Relaxed structures from a DFT study of the Al vacancy on Al-terminated L12 Al3Sc(210)

They can include metastable forms and reference structures, such as a clean host or a free molecule. Learned potentials proposed many of the starting structures, and made any amorphous part.

A slab (Al67Sc20), relaxed in r2SCAN with the first 32 atoms held:
87
Lattice="8.1733 -9.138 0 8.1733 9.138 0 0 0 24" pbc="T T F"
Al 8.173 -6.397 6.5
Al 2.043 -1.828 6.5
Al 6.13 -1.828 6.5
Al 10.217 -1.828 6.5
Al 14.303 -1.828 6.5
Al 4.087 2.741 6.5
Al 8.173 2.741 6.5
Al 12.26 2.741 6.5
Sc 4.087 -3.655 7.414
Sc 8.173 -3.655 7.414
Sc 12.26 -3.655 7.414
Al 2.043 0.914 7.414
Al 6.13 0.914 7.414
Al 10.217 0.914 7.414
Al 14.303 0.914 7.414
Sc 8.173 5.483 7.414
Al 6.13 -5.483 8.328
Al 10.217 -5.483 8.328
Al 4.087 -0.914 8.328
Al 8.173 -0.914 8.328
Al 12.26 -0.914 8.328
Al 6.13 3.655 8.328
Al 10.217 3.655 8.328
Al 8.173 8.224 8.328
Sc 8.173 -7.31 9.241
Al 6.13 -2.741 9.241
Al 10.217 -2.741 9.241
Sc 4.087 1.828 9.241
Sc 8.173 1.828 9.241
Sc 12.26 1.828 9.241
Al 6.13 6.397 9.241
Al 10.217 6.397 9.241
Al 6.128 -0.001 10.147
Al 4.088 -4.558 10.156
Al 8.176 -4.573 10.166
Al 2.042 -0.001 10.159
Al 10.225 -0.006 10.153
Al 14.298 -0.011 10.152
Al 4.086 4.567 10.181
Al 8.17 4.582 10.15
Al 6.132 -6.399 11.082
Al 10.211 -6.395 11.083
Sc 4.087 -1.82 11.124
Sc 8.169 -1.811 11.079
Sc 12.264 -1.833 11.15
Al 6.129 2.733 11.086
Al 10.221 2.726 11.07
Sc 8.173 7.316 11.11
Al 6.131 -3.632 11.999
Al 10.21 -3.648 11.993
Al 4.087 0.925 12.049
Al 8.164 0.926 12.04
Al 6.134 5.495 12.033
Al 10.221 5.51 12.024
Al 8.16 -8.218 12.058
Al 12.28 0.914 12.051
Sc 8.203 3.695 12.821
Sc 12.253 3.693 12.842
Sc 8.15 -5.475 12.909
Sc 4.089 3.652 12.919
Al 2.038 -0.921 12.99
Al 6.133 -0.899 12.97
Al 10.212 -0.915 12.98
Al 14.307 -0.931 13.014
Al 8.164 -2.702 13.73
Al 2.034 1.825 13.796
Al 10.206 1.837 13.875
Al 6.166 1.878 13.931
Al 14.276 1.864 13.94
Al 4.078 -2.763 13.973
Al 8.191 6.381 13.962
Al 12.272 -2.83 14.063
Al 6.081 -4.522 14.738
Al 10.188 -4.495 14.696
Al 6.207 4.622 14.73
Sc 4.09 0.028 14.841
Al 10.212 4.624 14.797
Sc 8.165 -9.123 14.862
Sc 8.181 -0.036 14.897
Sc 12.249 -0.013 14.887
Al 2.041 -1.879 15.623
Al 6.071 -1.911 15.633
Al 14.344 -1.928 15.648
Al 8.26 2.813 15.58
Al 12.129 2.783 15.578
Al 10.24 -1.945 15.666
Al 8.141 -3.515 16.223

A slab (Al67Sc20), relaxed in r2SCAN with the first 32 atoms held:
87
Lattice="8.1733 -9.138 0 8.1733 9.138 0 0 0 24" pbc="T T F"
Al 8.173 -6.397 6.5
Al 2.043 -1.828 6.5
Al 6.13 -1.828 6.5
Al 10.217 -1.828 6.5
Al 14.303 -1.828 6.5
Al 4.087 2.741 6.5
Al 8.173 2.741 6.5
Al 12.26 2.741 6.5
Sc 4.087 -3.655 7.414
Sc 8.173 -3.655 7.414
Sc 12.26 -3.655 7.414
Al 2.043 0.914 7.414
Al 6.13 0.914 7.414
Al 10.217 0.914 7.414
Al 14.303 0.914 7.414
Sc 8.173 5.483 7.414
Al 6.13 -5.483 8.328
Al 10.217 -5.483 8.328
Al 4.087 -0.914 8.328
Al 8.173 -0.914 8.328
Al 12.26 -0.914 8.328
Al 6.13 3.655 8.328
Al 10.217 3.655 8.328
Al 8.173 8.224 8.328
Sc 8.173 -7.31 9.241
Al 6.13 -2.741 9.241
Al 10.217 -2.741 9.241
Sc 4.087 1.828 9.241
Sc 8.173 1.828 9.241
Sc 12.26 1.828 9.241
Al 6.13 6.397 9.241
Al 10.217 6.397 9.241
Al 8.172 -4.564 10.143
Al 6.123 -0.005 10.148
Al 4.082 -4.556 10.152
Al 2.041 -0.001 10.164
Al 10.226 -0.014 10.162
Al 14.302 -0.016 10.153
Al 4.094 4.567 10.183
Al 8.171 4.578 10.151
Al 6.122 -6.406 11.061
Al 10.216 -6.397 11.092
Sc 4.08 -1.812 11.131
Sc 8.176 -1.818 11.099
Sc 12.265 -1.838 11.145
Al 6.122 2.737 11.096
Al 10.223 2.719 11.062
Sc 8.185 7.309 11.109
Al 6.107 -3.625 12
Al 10.213 -3.643 12
Al 8.165 0.913 12.037
Al 12.266 0.898 12.029
Al 10.224 5.507 12.036
Al 8.182 -8.219 12.055
Al 4.07 0.933 12.067
Al 6.127 5.497 12.061
Sc 8.13 -5.438 12.822
Sc 8.217 3.676 12.817
Sc 12.247 3.661 12.833
Sc 4.065 3.664 12.946
Al 2.033 -0.902 13.007
Al 6.122 -0.92 12.982
Al 10.234 -0.946 13.047
Al 14.335 -0.928 12.991
Al 8.144 -2.725 13.781
Al 10.217 1.788 13.885
Al 1.994 1.881 13.938
Al 6.152 1.883 13.919
Al 14.298 1.863 13.907
Al 4.078 -2.783 13.962
Al 12.26 -2.812 14.047
Al 8.197 6.368 13.961
Al 6.043 -4.582 14.694
Al 10.159 -4.509 14.709
Al 6.22 4.612 14.718
Sc 8.144 -0.009 14.844
Sc 12.327 -0.012 14.846
Al 10.214 4.604 14.812
Sc 4.104 0.012 14.859
Sc 16.323 0.008 14.895
Al 8.101 -6.355 15.637
Al 6.122 -1.966 15.646
Al 14.306 -1.967 15.62
Al 2.058 -1.918 15.625
Al 8.244 2.784 15.57
Al 12.136 2.769 15.565
Al 8.075 -3.78 16.226

A slab (Al67Sc20), relaxed in r2SCAN with the first 32 atoms held:
87
Lattice="8.1733 -9.138 0 8.1733 9.138 0 0 0 24" pbc="T T F"
Al 8.173 -6.397 6.5
Al 2.043 -1.828 6.5
Al 6.13 -1.828 6.5
Al 10.217 -1.828 6.5
Al 14.303 -1.828 6.5
Al 4.087 2.741 6.5
Al 8.173 2.741 6.5
Al 12.26 2.741 6.5
Sc 4.087 -3.655 7.414
Sc 8.173 -3.655 7.414
Sc 12.26 -3.655 7.414
Al 2.043 0.914 7.414
Al 6.13 0.914 7.414
Al 10.217 0.914 7.414
Al 14.303 0.914 7.414
Sc 8.173 5.483 7.414
Al 6.13 -5.483 8.328
Al 10.217 -5.483 8.328
Al 4.087 -0.914 8.328
Al 8.173 -0.914 8.328
Al 12.26 -0.914 8.328
Al 6.13 3.655 8.328
Al 10.217 3.655 8.328
Al 8.173 8.224 8.328
Sc 8.173 -7.31 9.241
Al 6.13 -2.741 9.241
Al 10.217 -2.741 9.241
Sc 4.087 1.828 9.241
Sc 8.173 1.828 9.241
Sc 12.26 1.828 9.241
Al 6.13 6.397 9.241
Al 10.217 6.397 9.241
Al 4.088 -4.559 10.149
Al 12.258 -4.559 10.148
Al 8.173 4.583 10.148
Al 8.173 -4.568 10.179
Al 2.042 -0.006 10.16
Al 6.135 -0.013 10.158
Al 10.212 -0.013 10.158
Al 14.305 -0.006 10.16
Al 6.132 -6.405 11.085
Al 10.215 -6.405 11.085
Sc 4.084 -1.824 11.113
Sc 8.173 -1.834 11.134
Sc 12.262 -1.824 11.113
Al 6.138 2.727 11.069
Al 10.209 2.727 11.069
Sc 8.173 7.319 11.117
Al 6.131 -3.638 12.033
Al 10.216 -3.638 12.033
Al 6.138 5.519 12.036
Al 10.208 5.519 12.036
Al 8.173 -8.219 12.061
Al 4.085 0.917 12.056
Al 8.173 0.905 12.053
Al 12.262 0.917 12.056
Sc 4.119 3.694 12.819
Sc 8.173 3.688 12.825
Sc 12.227 3.694 12.819
Sc 8.174 -5.489 12.91
Al 2.049 -0.91 13.004
Al 6.131 -0.927 13.015
Al 10.215 -0.927 13.015
Al 14.298 -0.909 13.003
Al 2.074 1.877 13.915
Al 6.145 1.859 13.915
Al 10.202 1.86 13.916
Al 14.273 1.877 13.915
Al 4.068 -2.763 13.96
Al 8.174 -2.825 14.045
Al 12.279 -2.762 13.96
Al 8.173 6.37 13.968
Al 6.069 -4.516 14.707
Al 10.277 -4.516 14.707
Al 6.146 4.616 14.78
Al 10.2 4.615 14.78
Sc 8.173 -9.11 14.875
Sc 4.103 0.008 14.904
Sc 8.173 -0.01 14.91
Sc 12.244 0.008 14.903
Al 6.121 -1.955 15.644
Al 10.226 -1.954 15.644
Al 2.028 -1.911 15.624
Al 14.319 -1.91 15.624
Al 4.156 2.827 15.58
Al 12.191 2.827 15.58
Al 8.173 2.856 15.57

A slab (Al67Sc20), relaxed in r2SCAN with the first 32 atoms held:
87
Lattice="8.1733 -9.138 0 8.1733 9.138 0 0 0 24" pbc="T T F"
Al 8.173 -6.397 6.5
Al 2.043 -1.828 6.5
Al 6.13 -1.828 6.5
Al 10.217 -1.828 6.5
Al 14.303 -1.828 6.5
Al 4.087 2.741 6.5
Al 8.173 2.741 6.5
Al 12.26 2.741 6.5
Sc 4.087 -3.655 7.414
Sc 8.173 -3.655 7.414
Sc 12.26 -3.655 7.414
Al 2.043 0.914 7.414
Al 6.13 0.914 7.414
Al 10.217 0.914 7.414
Al 14.303 0.914 7.414
Sc 8.173 5.483 7.414
Al 6.13 -5.483 8.328
Al 10.217 -5.483 8.328
Al 4.087 -0.914 8.328
Al 8.173 -0.914 8.328
Al 12.26 -0.914 8.328
Al 6.13 3.655 8.328
Al 10.217 3.655 8.328
Al 8.173 8.224 8.328
Sc 8.173 -7.31 9.241
Al 6.13 -2.741 9.241
Al 10.217 -2.741 9.241
Sc 4.087 1.828 9.241
Sc 8.173 1.828 9.241
Sc 12.26 1.828 9.241
Al 6.13 6.397 9.241
Al 10.217 6.397 9.241
Al 4.096 -4.556 10.177
Al 8.175 -4.569 10.193
Al 12.254 -4.567 10.15
Al 2.052 -0.011 10.167
Al 6.134 -0.015 10.158
Al 10.204 -0.013 10.155
Al 14.305 -0.012 10.164
Al 8.177 4.582 10.153
Al 6.135 -6.354 11.037
Al 10.21 -6.405 11.091
Sc 4.084 -1.82 11.149
Sc 8.18 -1.835 11.136
Sc 12.242 -1.844 11.082
Al 6.138 2.73 11.076
Al 10.216 2.743 11.073
Sc 8.198 7.301 11.137
Al 8.213 -8.236 12.021
Al 10.209 -3.65 12.04
Al 8.184 0.913 12.048
Al 12.193 0.889 12.001
Al 10.232 5.513 12.048
Al 6.135 -3.627 12.104
Al 4.081 0.92 12.051
Al 6.138 5.521 12.054
Sc 4.109 3.685 12.825
Sc 8.174 3.708 12.836
Al 14.264 -0.941 12.939
Sc 12.259 3.668 12.887
Sc 8.171 -5.516 12.971
Al 6.165 -0.897 13
Al 10.227 -0.926 13.014
Al 2.039 -0.938 13.12
Al 14.241 1.74 13.526
Al 12.281 -2.744 13.941
Al 6.174 1.903 13.924
Al 10.194 1.866 13.864
Al 4.1 -2.749 13.995
Al 2.085 1.839 13.963
Al 8.169 6.416 13.987
Al 8.187 -2.807 14.068
Al 10.303 -4.486 14.731
Al 10.167 4.632 14.743
Al 6.08 -4.463 14.835
Sc 16.188 0.122 14.831
Al 6.131 4.621 14.793
Sc 8.188 0.029 14.906
Sc 4.184 0.053 14.864
Sc 12.311 0.104 14.887
Al 6.137 -1.878 15.617
Al 10.28 -1.903 15.64
Al 14.311 -1.905 15.583
Al 4.156 2.828 15.589
Al 8.254 2.907 15.592
Al 11.886 2.943 15.718
Al 6.224 -6.82 16.017

A slab (Al67Sc20), relaxed in r2SCAN with the first 32 atoms held:
87
Lattice="8.1733 -9.138 0 8.1733 9.138 0 0 0 24" pbc="T T F"
Al 8.173 -6.397 6.5
Al 2.043 -1.828 6.5
Al 6.13 -1.828 6.5
Al 10.217 -1.828 6.5
Al 14.303 -1.828 6.5
Al 4.087 2.741 6.5
Al 8.173 2.741 6.5
Al 12.26 2.741 6.5
Sc 4.087 -3.655 7.414
Sc 8.173 -3.655 7.414
Sc 12.26 -3.655 7.414
Al 2.043 0.914 7.414
Al 6.13 0.914 7.414
Al 10.217 0.914 7.414
Al 14.303 0.914 7.414
Sc 8.173 5.483 7.414
Al 6.13 -5.483 8.328
Al 10.217 -5.483 8.328
Al 4.087 -0.914 8.328
Al 8.173 -0.914 8.328
Al 12.26 -0.914 8.328
Al 6.13 3.655 8.328
Al 10.217 3.655 8.328
Al 8.173 8.224 8.328
Sc 8.173 -7.31 9.241
Al 6.13 -2.741 9.241
Al 10.217 -2.741 9.241
Sc 4.087 1.828 9.241
Sc 8.173 1.828 9.241
Sc 12.26 1.828 9.241
Al 6.13 6.397 9.241
Al 10.217 6.397 9.241
Al 12.258 -4.565 10.15
Al 4.089 -4.557 10.17
Al 8.177 -4.564 10.193
Al 2.049 -0.01 10.152
Al 6.133 -0.018 10.173
Al 10.205 -0.02 10.151
Al 14.304 -0.004 10.168
Al 8.176 4.575 10.151
Al 6.136 -6.361 11.043
Al 10.21 -6.394 11.099
Sc 4.088 -1.823 11.149
Sc 12.262 -1.84 11.086
Al 6.138 2.719 11.066
Al 10.214 2.739 11.074
Sc 8.179 7.303 11.104
Sc 8.168 -1.835 11.164
Al 8.201 -8.223 12.029
Al 4.082 0.918 12.047
Al 8.174 0.904 12.042
Al 12.219 0.898 12.005
Al 6.14 5.506 12.024
Al 6.13 -3.637 12.054
Al 10.214 -3.633 12.067
Al 10.219 5.519 12.07
Sc 4.139 3.684 12.822
Sc 8.154 3.673 12.831
Sc 12.252 3.678 12.873
Sc 8.158 -5.48 12.974
Al 2.007 -0.896 12.993
Al 10.26 -0.918 12.993
Al 14.294 -0.941 12.965
Al 6.138 -0.95 13.099
Al 14.258 1.753 13.572
Al 12.284 -2.743 13.939
Al 2.07 1.901 13.922
Al 10.215 1.879 13.871
Al 4.041 -2.758 13.994
Al 6.149 1.818 13.955
Al 8.164 6.4 13.954
Al 8.199 -2.797 14.065
Al 10.329 -4.49 14.726
Al 6.066 -4.47 14.779
Al 6.144 4.616 14.801
Al 10.135 4.652 14.798
Sc 8.107 -9.035 14.872
Sc 4.032 0.025 14.854
Sc 8.268 0.022 14.86
Sc 12.304 0.105 14.896
Al 1.999 -1.862 15.603
Al 10.273 -1.913 15.617
Al 14.308 -1.913 15.607
Al 4.127 2.814 15.585
Al 8.232 2.834 15.568
Al 11.97 2.975 15.678
Al 6.288 -6.783 16.059

A slab (Al67Sc20), relaxed in r2SCAN with the first 32 atoms held:
87
Lattice="8.1733 -9.138 0 8.1733 9.138 0 0 0 24" pbc="T T F"
Al 8.173 -6.397 6.5
Al 2.043 -1.828 6.5
Al 6.13 -1.828 6.5
Al 10.217 -1.828 6.5
Al 14.303 -1.828 6.5
Al 4.087 2.741 6.5
Al 8.173 2.741 6.5
Al 12.26 2.741 6.5
Sc 4.087 -3.655 7.414
Sc 8.173 -3.655 7.414
Sc 12.26 -3.655 7.414
Al 2.043 0.914 7.414
Al 6.13 0.914 7.414
Al 10.217 0.914 7.414
Al 14.303 0.914 7.414
Sc 8.173 5.483 7.414
Al 6.13 -5.483 8.328
Al 10.217 -5.483 8.328
Al 4.087 -0.914 8.328
Al 8.173 -0.914 8.328
Al 12.26 -0.914 8.328
Al 6.13 3.655 8.328
Al 10.217 3.655 8.328
Al 8.173 8.224 8.328
Sc 8.173 -7.31 9.241
Al 6.13 -2.741 9.241
Al 10.217 -2.741 9.241
Sc 4.087 1.828 9.241
Sc 8.173 1.828 9.241
Sc 12.26 1.828 9.241
Al 6.13 6.397 9.241
Al 10.217 6.397 9.241
Al 4.085 -4.561 10.151
Al 8.171 -4.557 10.153
Al 12.263 -4.556 10.153
Al 2.043 -0.011 10.163
Al 6.129 -0.017 10.159
Al 10.217 -0.017 10.178
Al 14.304 -0.017 10.159
Al 8.175 4.577 10.151
Al 6.131 -6.409 11.076
Al 10.217 -6.407 11.073
Sc 4.077 -1.831 11.114
Sc 8.176 -1.831 11.147
Sc 12.257 -1.831 11.147
Al 6.129 2.73 11.076
Al 10.217 2.719 11.069
Sc 8.184 7.307 11.114
Al 8.183 -8.225 12.044
Al 10.217 -3.628 12.046
Al 4.077 0.913 12.044
Al 8.173 0.907 12.039
Al 12.26 0.907 12.039
Al 10.217 5.503 12.041
Al 6.127 -3.622 12.069
Al 6.133 5.516 12.069
Sc 8.177 -5.448 12.832
Sc 4.083 3.69 12.832
Sc 8.187 3.664 12.826
Sc 12.246 3.664 12.826
Al 2.043 -0.912 13.005
Al 6.098 -0.91 12.982
Al 14.335 -0.91 12.982
Al 10.217 -0.942 13.093
Al 2.043 1.865 13.908
Al 6.108 1.89 13.915
Al 14.325 1.89 13.915
Al 4.083 -2.784 13.965
Al 8.171 -2.772 13.991
Al 12.262 -2.772 13.991
Al 10.217 1.82 13.958
Al 8.177 6.354 13.965
Al 10.217 -4.591 14.744
Al 6.111 -4.551 14.779
Al 6.149 4.587 14.779
Al 10.217 4.585 14.788
Sc 8.167 -9.126 14.903
Sc 4.093 0.013 14.903
Sc 8.086 0.022 14.851
Sc 12.347 0.022 14.851
Al 8.19 -6.253 15.585
Al 2.043 -1.95 15.627
Al 6.134 -1.953 15.6
Al 14.299 -1.953 15.6
Al 8.154 2.833 15.564
Al 12.279 2.833 15.564
Al 4.069 2.885 15.585

A slab (Al67Sc20), relaxed in r2SCAN with the first 32 atoms held:
87
Lattice="8.1733 -9.138 0 8.1733 9.138 0 0 0 24" pbc="T T F"
Al 8.173 -6.397 6.5
Al 2.043 -1.828 6.5
Al 6.13 -1.828 6.5
Al 10.217 -1.828 6.5
Al 14.303 -1.828 6.5
Al 4.087 2.741 6.5
Al 8.173 2.741 6.5
Al 12.26 2.741 6.5
Sc 4.087 -3.655 7.414
Sc 8.173 -3.655 7.414
Sc 12.26 -3.655 7.414
Al 2.043 0.914 7.414
Al 6.13 0.914 7.414
Al 10.217 0.914 7.414
Al 14.303 0.914 7.414
Sc 8.173 5.483 7.414
Al 6.13 -5.483 8.328
Al 10.217 -5.483 8.328
Al 4.087 -0.914 8.328
Al 8.173 -0.914 8.328
Al 12.26 -0.914 8.328
Al 6.13 3.655 8.328
Al 10.217 3.655 8.328
Al 8.173 8.224 8.328
Sc 8.173 -7.31 9.241
Al 6.13 -2.741 9.241
Al 10.217 -2.741 9.241
Sc 4.087 1.828 9.241
Sc 8.173 1.828 9.241
Sc 12.26 1.828 9.241
Al 6.13 6.397 9.241
Al 10.217 6.397 9.241
Al 12.25 -4.562 10.15
Al 4.097 -4.561 10.178
Al 8.169 -4.567 10.199
Al 2.054 -0.012 10.151
Al 6.133 -0.009 10.162
Al 10.202 -0.019 10.151
Al 14.305 -0.01 10.188
Al 8.184 4.58 10.151
Al 6.135 -6.365 11.038
Al 10.21 -6.392 11.098
Sc 4.098 -1.82 11.125
Sc 8.159 -1.832 11.136
Sc 12.254 -1.847 11.111
Al 6.137 2.731 11.071
Al 10.219 2.743 11.074
Sc 8.188 7.295 11.131
Al 8.224 -8.232 12.01
Al 8.171 0.912 12.048
Al 12.191 0.887 11.992
Al 6.138 5.506 12.019
Al 6.131 -3.636 12.088
Al 10.203 -3.629 12.074
Al 4.086 0.929 12.055
Al 10.231 5.522 12.079
Sc 4.122 3.712 12.824
Sc 8.171 3.701 12.831
Sc 12.277 3.648 12.891
Sc 8.136 -5.511 12.986
Al 14.301 -0.996 13.043
Al 2.062 -0.883 12.988
Al 6.133 -0.892 13.025
Al 10.206 -0.913 12.995
Al 14.26 1.658 13.534
Al 2.095 1.923 13.934
Al 6.147 1.886 13.915
Al 10.177 1.887 13.885
Al 4.067 -2.75 14.012
Al 12.284 -2.736 13.976
Al 8.157 6.412 13.996
Al 8.187 -2.793 14.072
Al 10.278 -4.49 14.737
Al 6.146 4.579 14.745
Sc 8.182 -8.999 14.81
Sc 12.249 0.113 14.837
Al 10.174 4.665 14.797
Al 6.068 -4.422 14.857
Sc 8.201 0.039 14.908
Sc 4.084 0.056 14.904
Al 10.289 -1.896 15.614
Al 1.986 -1.838 15.589
Al 6.133 -1.849 15.643
Al 4.165 2.892 15.608
Al 8.202 2.916 15.591
Al 11.95 2.929 15.683
Al 6.299 -6.781 15.995

A slab (Al67Sc20), relaxed in r2SCAN with the first 32 atoms held:
87
Lattice="8.1733 -9.138 0 8.1733 9.138 0 0 0 24" pbc="T T F"
Al 8.173 -6.397 6.5
Al 2.043 -1.828 6.5
Al 6.13 -1.828 6.5
Al 10.217 -1.828 6.5
Al 14.303 -1.828 6.5
Al 4.087 2.741 6.5
Al 8.173 2.741 6.5
Al 12.26 2.741 6.5
Sc 4.087 -3.655 7.414
Sc 8.173 -3.655 7.414
Sc 12.26 -3.655 7.414
Al 2.043 0.914 7.414
Al 6.13 0.914 7.414
Al 10.217 0.914 7.414
Al 14.303 0.914 7.414
Sc 8.173 5.483 7.414
Al 6.13 -5.483 8.328
Al 10.217 -5.483 8.328
Al 4.087 -0.914 8.328
Al 8.173 -0.914 8.328
Al 12.26 -0.914 8.328
Al 6.13 3.655 8.328
Al 10.217 3.655 8.328
Al 8.173 8.224 8.328
Sc 8.173 -7.31 9.241
Al 6.13 -2.741 9.241
Al 10.217 -2.741 9.241
Sc 4.087 1.828 9.241
Sc 8.173 1.828 9.241
Sc 12.26 1.828 9.241
Al 6.13 6.397 9.241
Al 10.217 6.397 9.241
Al 4.088 -4.559 10.154
Al 8.172 -4.573 10.173
Al 12.258 -4.563 10.163
Al 2.041 -0.004 10.162
Al 6.126 -0.008 10.154
Al 10.22 -0.012 10.16
Al 14.309 -0.01 10.156
Al 8.172 4.583 10.152
Al 6.137 -6.397 11.083
Al 10.21 -6.398 11.095
Sc 4.075 -1.821 11.128
Sc 8.178 -1.82 11.097
Sc 12.265 -1.829 11.124
Al 6.125 2.736 11.081
Al 10.211 2.723 11.064
Sc 8.183 7.312 11.118
Al 6.126 -3.64 12.006
Al 10.207 -3.635 12.019
Al 8.176 0.914 12.022
Al 12.267 0.911 12.033
Al 10.211 5.508 12.043
Al 8.185 -8.216 12.063
Al 4.065 0.93 12.057
Al 6.132 5.514 12.067
Sc 8.188 3.673 12.824
Sc 12.223 3.672 12.829
Sc 8.176 -5.472 12.942
Sc 4.078 3.71 12.873
Al 2.05 -0.908 13.018
Al 6.121 -0.911 12.96
Al 10.226 -0.932 13.036
Al 14.326 -0.918 12.982
Al 8.158 -2.706 13.763
Al 10.192 1.801 13.908
Al 2.076 1.855 13.926
Al 6.139 1.867 13.877
Al 14.276 1.857 13.884
Al 4.081 -2.783 13.977
Al 12.276 -2.748 13.968
Al 8.18 6.362 13.972
Al 6.014 -4.601 14.7
Al 10.277 -4.539 14.799
Sc 8.115 -0.016 14.839
Sc 12.301 -0.002 14.841
Al 6.168 4.596 14.797
Al 10.192 4.593 14.807
Sc 8.163 -9.117 14.88
Sc 4.152 -0.017 14.91
Al 6.194 -2.021 15.65
Al 2.03 -1.92 15.632
Al 14.31 -1.925 15.599
Al 12.143 2.749 15.566
Al 4.223 2.795 15.61
Al 8.158 2.817 15.556
Al 8.108 -3.881 16.103
